Relaxed structures: amorphous Si72Al28 oxynitride with 24% N

A learned potential made each cell by melting and quenching, and DFT then relaxed it at 0 K.

A cell of the glass, with its volume free (Al11N15O48Si27), relaxed in r2SCAN+rVV10:
101
Lattice="10.8453 0 0 0 10.8453 0 0 0 10.8453" pbc="T T T"
Si 4.137 4.468 0.099
Al 1.047 6.547 0.164
Si 10.769 9.186 0.232
O 5.707 4.303 0.27
N 0.31 4.828 0.327
Si 5.656 7.949 0.369
Si 4.663 1.803 0.531
O 3.544 2.982 0.478
O 6.313 9.483 0.501
O 8.38 4.367 0.602
O 6.725 6.82 0.742
O 3.64 0.454 0.801
O 3.363 5.563 0.952
Al 6.746 5.207 1.274
Si 9.897 4.593 1.404
N 4.287 8.079 1.405
O 5.707 1.913 1.722
O 8.186 0.088 1.765
N 1.573 7.24 1.828
N 10.415 9.207 1.872
Al 4.04 9.832 1.903
Si 6.958 9.875 1.921
Si 3.195 6.841 1.951
O 10.1 3.287 2.277
O 10.712 0.857 2.441
O 9.482 5.819 2.364
Si 9.599 10.534 2.525
O 7.544 8.557 2.613
O 5.581 10.422 2.751
O 6.044 5.176 2.87
O 2.724 9.902 3.012
Al 0.604 8.152 3.065
Al 5.435 1.327 3.344
Si 10.823 2.236 3.255
O 3.533 6.13 3.415
O 1.475 2.618 3.692
O 3.916 1.82 3.933
Si 4.985 5.702 3.979
Si 9.511 5.982 3.99
Al 7.168 7.72 4.026
O 9.16 10.313 4.049
O 10.401 7.276 4.261
O 7.946 6.193 4.438
O 5.528 7.247 4.422
O 9.912 2.102 4.581
Si 2.513 9.875 4.618
O 6.476 1.433 4.69
Si 2.558 1.962 4.75
O 10.039 4.694 4.744
O 1.234 8.824 4.739
O 6.98 9.146 5.139
O 1.998 0.474 5.157
N 5.16 4.702 5.355
O 3.86 9.431 5.367
Si 8.45 9.927 5.431
Si 9.656 3.357 5.585
Al 5.28 8.547 5.661
Al 7.033 4.898 5.783
N 7.988 3.316 5.935
Si 7.333 1.771 5.965
N 2.674 2.87 6.222
Al 0.085 8.24 6.192
O 9.329 8.87 6.166
N 8.256 0.414 6.426
Si 3.989 4.077 6.483
O 10.733 3.307 6.755
O 7.808 5.845 6.946
O 3.124 5.333 7.075
O 5.623 7.788 7.124
Si 1.278 2.699 7.383
N 10.432 6.885 7.453
O 6.577 1.519 7.596
O 5.008 3.423 7.622
N 1.042 9.008 7.704
Si 7.661 0.208 8.019
N 0.711 1.167 7.979
Si 8.851 6.511 7.958
O 6.647 9.872 8.322
Si 6.414 8.241 8.43
Si 1.381 10.478 8.43
Si 2.543 5.259 8.598
Si 0.612 7.588 8.642
O 7.925 7.691 8.649
Si 5.923 2.634 8.659
N 1.536 3.823 8.705
O 7.264 3.391 9.149
O 8.687 0.582 9.166
O 9.042 5.383 9.154
O 2.79 10.836 9.163
N 1.844 6.589 9.299
Al 10.322 1.15 9.405
O 3.88 4.846 9.427
O 5.388 7.875 9.628
O 9.865 2.96 9.736
Si 8.568 4.029 9.782
O 5.304 1.761 9.864
Si 0.658 3.546 10.13
N 10.709 7.807 10.224
N 0.457 10.54 10.216
Al 2.1 0.677 10.629
O 1.075 2.11 10.754

A cell of the glass, with its volume free (Al11N15O48Si27), relaxed in r2SCAN+rVV10:
101
Lattice="10.5944 0 0 0 10.5944 0 0 0 10.5944" pbc="T T T"
O 5.439 0.376 0.06
O 7.423 2.696 0.276
Si 3.136 2.848 0.368
O 4.651 3.341 0.43
O 4.817 6.331 0.807
O 9.596 3.74 0.867
O 2.577 7.687 0.97
O 0.723 5.929 1.074
N 7.223 9.273 1.128
O 1.882 10.489 1.242
Si 5.79 10.175 1.478
Si 8.306 3.109 1.613
O 3.072 2.072 1.804
O 4.638 8.993 1.815
Si 4.855 7.285 2.112
O 7.504 4.348 2.316
Al 1.877 6.322 2.317
Al 2.542 8.845 2.299
Si 2.066 1.017 2.465
O 8.612 1.813 2.477
O 6.411 7.101 2.539
Si 7.513 8.307 2.522
O 5.54 0.773 2.559
O 9.062 7.913 2.573
O 2.273 4.644 2.833
N 0.892 2.016 3.059
O 1.064 7.892 3.059
N 3.495 7.158 3.159
O 10.393 10.104 3.184
Al 9.907 1.144 3.413
O 2.716 10.33 3.42
Si 10.212 8.558 3.542
Si 1.317 3.587 3.573
O 6.959 9.228 3.735
Si 7.456 4.84 3.855
O 0.036 4.518 4.073
Si 5.367 1.106 4.187
O 8.239 6.154 4.335
O 5.918 5.043 4.358
O 4.455 2.389 4.524
O 8.03 3.573 4.643
O 6.866 1.176 4.713
Si 3.669 7.212 4.859
N 4.862 10.234 5.014
O 9.459 1.407 5.061
O 9.706 8.357 5.098
Si 3.173 10.027 5.066
Si 8.04 2.095 5.236
Si 6.134 9.006 5.156
N 1.84 3.381 5.292
N 5.262 7.545 5.304
O 2.746 8.484 5.373
O 3.796 5.654 5.559
Al 3.855 3.624 5.715
Si 0.497 4.562 5.655
Si 5.558 5.843 5.743
Al 8.294 7.129 5.744
O 2.218 0.51 5.754
O 7.44 8.819 6.146
O 1.105 5.919 6.316
Si 1.934 1.996 6.375
O 5.371 4.276 6.713
N 9.825 4.357 6.732
O 6.855 6.227 6.678
O 7.678 2.396 6.8
Al 9.323 9.094 6.827
N 3.311 2.558 7.162
O 0.651 1.825 7.296
Si 8.645 3.485 7.449
N 9.09 7.152 7.418
O 9.138 0.144 7.517
Al 10.463 5.987 7.584
O 0.293 8.926 7.65
O 4.515 0.184 8.041
Si 10.132 1.154 8.253
Si 5.923 4.14 8.268
Al 7.691 6.38 8.257
Si 3.981 1.657 8.364
N 7.663 4.445 8.539
O 9.343 2.568 8.722
O 5.454 2.585 8.772
O 5.229 5.385 9.029
O 7.039 9.606 9.042
Al 5.315 9.711 9.125
Si 0.185 9.307 9.192
O 10.456 5.132 9.281
O 2.075 6.443 9.394
N 4.454 8.076 9.472
N 0.24 0.436 9.609
N 1.885 9.209 9.612
N 2.975 1.513 9.803
N 7.13 7.098 9.848
Al 9.07 3.95 9.861
Si 5.456 6.742 9.948
Si 2.801 7.836 9.933
O 9.443 8.698 9.979
Si 1.857 0.234 10.149
Si 7.791 8.692 10.138
Si 1.193 5.344 10.284
O 2.058 3.968 10.49
Al 5.825 2.17 10.569

A cell of the glass, with its volume free (Al10N16O49Si29), relaxed in r2SCAN+rVV10:
104
Lattice="11.2731 0 0 0 11.2731 0 0 0 11.2731" pbc="T T T"
Al 10.327 3.938 0.098
O 6.892 6.424 0.092
O 3.361 7.684 0.059
O 5.437 0.175 0.409
N 0.948 0.857 0.49
Si 1.799 7.654 0.454
O 9.937 2.343 0.687
O 9.367 5.38 0.716
N 0.703 3.826 0.826
Al 6.753 7.945 1.078
N 1.32 9.131 1.164
O 10.104 10.545 1.235
Si 0.183 2.206 1.273
O 8.33 8.556 1.301
Si 0.481 10.643 1.325
Si 4.652 4.012 1.534
O 1.689 6.385 1.487
O 5.261 2.515 1.596
Si 4.891 0.917 1.724
Si 1.639 4.811 1.821
O 3.298 0.707 1.853
O 3.103 4.102 1.874
Si 9.013 9.755 2.145
Si 9.202 5.564 2.417
O 5.748 7.567 2.416
O 5.338 4.961 2.664
O 7.668 5.81 2.697
O 7.833 10.679 2.789
O 9.678 4.132 2.937
N 0.224 2.178 2.99
Al 1.627 9.19 2.981
N 0.849 10.835 3.019
N 5.297 0.211 3.223
Si 6.196 6.241 3.181
O 10.018 6.634 3.274
O 1.032 4.734 3.352
O 9.781 9.16 3.432
Al 3.481 0.101 3.476
Si 11.084 3.704 3.626
O 0.914 7.889 3.794
O 3.074 9.688 3.938
Si 6.703 10.93 3.931
Si 0.8 0.919 3.961
Si 10.616 7.936 4.047
N 2.466 1.19 4.531
O 6.276 6.698 4.765
O 6.377 9.472 4.758
O 7.213 0.81 4.973
O 10.827 3.66 5.216
O 11.256 1.07 5.393
O 4.079 7.873 5.358
Si 5.729 8.121 5.361
Si 3.159 9.221 5.522
Si 2.788 2.243 5.702
O 10.449 8.184 5.66
O 4.267 2.832 5.936
O 1.719 8.942 6.119
Si 0.026 2.479 6.207
Al 6.678 1.547 6.394
O 3.997 10.308 6.355
N 1.653 2.834 6.72
Si 0.24 8.736 6.76
O 4.647 5.386 6.933
Si 4.889 3.833 7.101
O 5.767 8.239 7.054
N 6.467 3.255 7.194
O 10.321 2.548 7.439
O 11.156 10.205 7.428
N 6.32 0.303 7.626
Al 5.192 10.127 7.625
Al 4.632 6.927 7.698
N 0.319 7.611 8.008
Al 1.979 3.613 8.364
O 3.94 3.419 8.521
O 1.874 5.298 8.47
O 3.149 7.586 8.464
Si 7.146 3.342 8.771
Si 1.664 6.856 8.776
N 8.208 2.035 8.891
Si 7.048 0.811 9.031
Si 9.893 2.272 8.969
Si 0.04 10.74 8.968
O 10.414 0.771 9.301
N 4.703 9.881 9.333
O 5.231 6.7 9.414
O 1.586 11.194 9.358
O 1.296 2.539 9.517
N 7.259 4.81 9.554
Si 10.844 7.89 9.565
O 5.968 2.271 9.662
O 10.03 3.744 9.675
O 9.428 7.153 9.794
O 10.752 9.498 9.862
Si 4.482 2.902 10.073
Al 4.317 8.24 10.058
O 7.218 10.905 10.09
Si 1.824 1.239 10.341
Si 5.92 5.528 10.35
N 0.953 7.201 10.32
O 3.437 1.769 10.524
Al 8.462 5.949 10.508
Si 5.746 10.32 10.586
N 4.848 4.338 11.039
O 5.796 8.841 11.251

A cell of the glass, with its volume free (Al11N15O48Si27), relaxed in r2SCAN+rVV10:
101
Lattice="10.721 0 0 0 10.721 0 0 0 10.721" pbc="T T T"
Si 5.524 1.476 0.026
O 7.08 1.748 0.05
O 3.265 3.898 0.196
N 2.88 8.635 0.304
Si 8.671 5.017 0.497
O 7.387 5.945 0.505
Si 3.804 7.16 0.456
Al 8.677 1.97 0.619
Si 4.342 9.471 0.843
N 5.236 8.024 0.861
O 10.554 2.053 1.143
O 8.757 0.177 1.245
O 9.958 5.665 1.304
O 8.411 3.63 1.416
Al 6.805 7.304 1.364
O 5.14 1.806 1.611
Si 3.011 4.406 1.655
N 3.128 6.156 1.723
O 8.093 8.42 1.677
O 1.355 4.174 2.127
Si 8.138 9.863 2.359
N 4.021 9.862 2.478
Si 0.045 5.119 2.584
Al 0.542 2.506 2.731
O 1.075 10.206 2.742
Si 6.082 1.275 2.83
O 2.211 1.893 2.803
O 3.916 3.794 2.874
N 6.64 10.391 2.888
O 7.32 2.31 3.132
O 6.043 7.178 3.111
O 7.641 5.254 3.245
Si 8.209 3.71 3.266
O 0.808 6.37 3.311
Si 2.521 6.672 3.266
Al 5.463 8.956 3.338
Si 2.574 9.745 3.281
N 9.961 3.925 3.542
O 9.257 9.809 3.55
Si 10.614 10.599 3.795
Si 3.285 1.745 3.948
N 2.271 8.211 3.877
O 10.516 1.447 3.981
O 4.949 1.374 4.105
Si 6.626 6.086 4.215
Al 4.05 4.414 4.51
O 3.02 5.763 4.477
Al 0.609 7.844 4.58
N 2.888 0.164 4.677
O 9.693 7.283 4.832
N 5.714 4.871 5.003
O 3.17 2.887 5.198
O 8.048 3.581 5.15
N 5.283 8.981 5.157
O 0.447 9.841 5.211
O 7.209 7.049 5.393
Al 4.677 10.642 5.457
Al 9.839 3.721 5.588
O 0.817 3.66 5.863
Si 1.764 10.58 5.961
Si 6.639 3.954 6.1
Si 6.211 8.064 6.236
Si 9.814 6.889 6.373
O 0.767 7.312 6.397
Si 2.017 2.858 6.512
O 5.698 2.712 6.557
O 1.514 1.29 6.654
O 9.646 5.303 6.731
N 2.477 9.415 6.92
O 7.067 9.126 7.119
N 4.629 0.453 7.201
O 9.329 2.777 7.346
O 5.559 6.956 7.288
O 9.221 10.655 7.41
O 7.191 4.59 7.462
Si 1.833 7.938 7.491
O 9.245 7.855 7.499
O 2.97 6.813 7.564
O 2.78 3.422 7.774
Si 5.585 1.721 7.88
Si 8.47 9.243 7.879
Si 3.678 10.072 8.048
O 7.184 1.359 8.112
Si 8.811 1.381 8.121
Al 8.776 4.382 8.069
Si 4.362 7.156 8.338
O 4.443 8.759 8.604
O 1.193 8.278 8.943
O 2.712 10.554 9.245
N 4.832 2.191 9.353
Al 3.119 2.938 9.452
O 8.397 9.253 9.478
N 9.499 1.371 9.702
O 9.098 4.553 9.738
O 1.586 2.176 9.82
O 4.182 6.387 9.766
Si 1.764 9.431 10.016
Si 0.402 1.354 10.416
Al 9.402 10.23 10.438
N 0.491 10.353 10.586
O 5.073 10.61 10.691

A cell of the glass, with its volume free (Al11N15O48Si27), relaxed in r2SCAN+rVV10:
101
Lattice="10.8648 0 0 0 10.8648 0 0 0 10.8648" pbc="T T T"
N 9.613 1.108 0.006
O 8.967 9.278 0.131
Si 9.522 5.301 0.426
O 5.484 9.178 0.382
O 2.507 6.304 0.549
O 3.25 2.344 0.739
Al 0.595 3.798 0.901
Al 4.996 1.97 0.958
Si 1.063 6.952 1.177
N 0.101 5.544 1.304
O 1.722 10.381 1.293
N 7.262 10.708 1.253
O 8.195 5.116 1.36
Si 10.077 1.275 1.598
O 4.42 0.44 1.671
Si 8.632 9.761 1.707
O 6.356 2.452 1.832
Al 2.681 0.974 1.862
N 0.638 2.228 1.86
Al 5.659 10.103 2.208
N 10.103 10.466 2.173
Si 7.282 1.234 2.37
N 1.047 8.047 2.542
Si 0.689 9.691 2.453
N 8.841 1.879 2.582
O 8.09 8.572 2.636
Si 7.976 5.144 2.99
O 6.384 5.353 3.308
O 5.096 8.897 3.289
Si 1.146 2.463 3.523
O 8.938 6.354 3.47
O 1.49 4.048 3.629
N 6.663 0.343 3.686
N 2.349 1.279 3.66
O 8.557 4.006 3.973
O 2.267 6.6 3.994
Si 8.471 7.776 4.003
Si 9.149 2.515 4.124
O 3.861 4.608 4.072
O 0.97 9.814 4.112
Si 1.637 8.085 4.25
Si 5.224 5.406 4.446
O 10.71 2.311 4.5
Si 2.359 5.087 4.521
Si 4.61 8.483 4.741
O 9.563 8.547 4.832
O 3.028 9.031 4.822
O 4.717 6.879 4.868
Al 2.075 0.067 4.992
O 7.231 7.445 5.004
Si 6.884 1.052 5.196
O 8.345 1.772 5.295
O 5.71 2.141 5.382
O 5.659 4.683 5.82
O 0.949 7.852 5.821
O 1.84 5.199 6.058
N 5.392 8.957 6.224
Si 5.174 3.257 6.396
Al 10.191 8.588 6.431
Si 6.748 7.897 6.472
O 3.584 2.905 6.579
N 1.712 0.736 6.67
N 6.946 0.215 6.754
O 9.866 10.356 6.871
Al 1.184 6.464 7.042
O 8.079 8.695 7.087
O 4.254 0.462 7.196
Si 3.032 1.557 7.338
Si 5.473 10.321 7.263
Si 8.295 10.31 7.386
O 6.441 6.721 7.511
Al 0.236 0.621 7.77
O 5.849 3.186 7.842
O 10.499 7.495 7.822
O 10.1 1.943 8.245
N 1.393 6.153 8.84
O 2.85 1.992 8.921
O 5.617 9.795 8.853
O 8.295 10.434 9.045
Si 6.214 6.71 9.136
Si 6.293 3.573 9.324
N 0.295 10.313 9.255
Si 0.008 7.051 9.41
O 4.69 7.337 9.416
O 3.704 4.627 9.492
O 6.356 5.172 9.617
Al 9.319 2.477 9.682
O 7.653 2.87 9.661
O 7.203 7.768 9.809
O 9.538 6.229 9.948
Si 4.585 8.891 9.912
O 3.123 9.473 9.867
Si 2.398 5.467 10
Si 9.706 10.526 10.045
Si 3.297 3.083 10.051
O 5.09 2.77 10.222
Al 7.136 9.442 10.358
Al 1.485 9.548 10.39
O 1.784 3.916 10.477
N 0.573 7.984 10.738
O 9.943 3.777 10.752

A cell of the glass, with its volume free (Al11N15O48Si27), relaxed in r2SCAN+rVV10:
101
Lattice="10.9562 0 0 0 10.9562 0 0 0 10.9562" pbc="T T T"
N 0.059 8.309 0.027
O 8.16 7.846 0.107
N 2.036 5.865 0.486
O 4.465 0.688 0.666
Al 5.835 1.868 0.769
O 9.442 10.109 0.834
N 7.78 5.454 0.875
O 7.33 1.011 0.965
Si 9.492 5.305 1.041
Al 0.376 9.794 1.036
O 1.906 10.741 1.039
Si 4.703 4.575 1.156
N 5.95 3.521 1.493
O 3.199 3.809 1.553
O 2.987 8.28 1.628
Si 8.47 0.22 1.743
O 9.183 3.806 1.818
Si 2.941 6.68 1.798
O 4.485 6.012 1.864
Si 7.424 4.19 1.99
O 10.039 6.335 2.166
O 9.612 1.176 2.303
O 0.835 3.063 2.34
Al 2.52 9.744 2.445
O 0.715 9.604 2.791
Al 10.2 2.686 2.856
Si 2.325 3.197 2.851
O 7.69 10.322 2.912
O 3.093 1.798 2.978
O 2.45 6.512 3.381
O 5.517 0.845 3.507
O 7.372 4.069 3.577
Si 10.071 6.695 3.723
Si 3.963 0.889 3.99
N 3.239 10.32 4.047
Si 6.8 0.029 4.106
O 9.988 8.252 4.05
O 2.386 4.097 4.205
Si 10.946 9.566 4.319
O 0.247 5.756 4.38
O 8.748 6.065 4.476
Si 1.866 5.62 4.615
N 9.839 2.887 4.711
O 7.736 1.111 4.862
Al 8.428 4.224 4.933
N 10.312 10.953 4.878
O 6.196 9.89 5.137
Si 9.323 1.23 5.193
O 1.216 8.998 5.251
O 3.842 1.736 5.384
Si 2.698 9.605 5.51
O 7.26 7.689 5.999
O 3.563 8.31 6.017
Si 8.398 6.569 6.076
N 1.885 5.922 6.287
Al 10.809 2.974 6.48
N 7.899 5.015 6.513
Si 6.653 9.095 6.471
Si 2.895 1.503 6.656
O 9.758 7.144 6.694
O 9.403 1.766 6.85
N 2.705 10.775 6.824
N 1.488 2.362 7.126
Al 0.11 6.096 7.07
O 10.576 4.475 7.184
O 7.695 10.039 7.249
O 6.722 1.94 7.385
Si 4.042 8.062 7.557
O 5.494 8.76 7.563
O 3.764 2.314 7.931
Si 2.416 5.905 7.866
Si 8.209 1.972 8.011
Si 7.62 4.733 8.161
N 3.978 6.471 8.19
Al 5.52 2.707 8.415
N 5.966 4.473 8.464
O 2.885 8.745 8.498
Si 2.54 10.323 8.487
Si 2.225 2.877 8.592
O 1.051 6.585 8.611
O 8.446 3.413 8.696
O 2.335 4.505 8.75
Si 7.941 10.263 8.838
O 8.501 0.806 9.07
O 8.089 6.013 9.097
O 9.156 9.281 9.214
O 3.805 0.008 9.332
Si 5.01 5.583 9.289
O 1.443 0.056 9.421
O 6.625 10.03 9.731
O 5.79 1.85 9.913
Al 5.329 0.12 10.099
O 5.864 6.695 10.163
N 2.189 2.634 10.286
Al 0.684 6.673 10.448
N 4.244 4.622 10.48
Si 7.431 6.507 10.522
Al 2.656 0.789 10.72
O 10.369 5.439 10.696
Si 9.438 8.753 10.699
Si 2.594 4.289 10.825
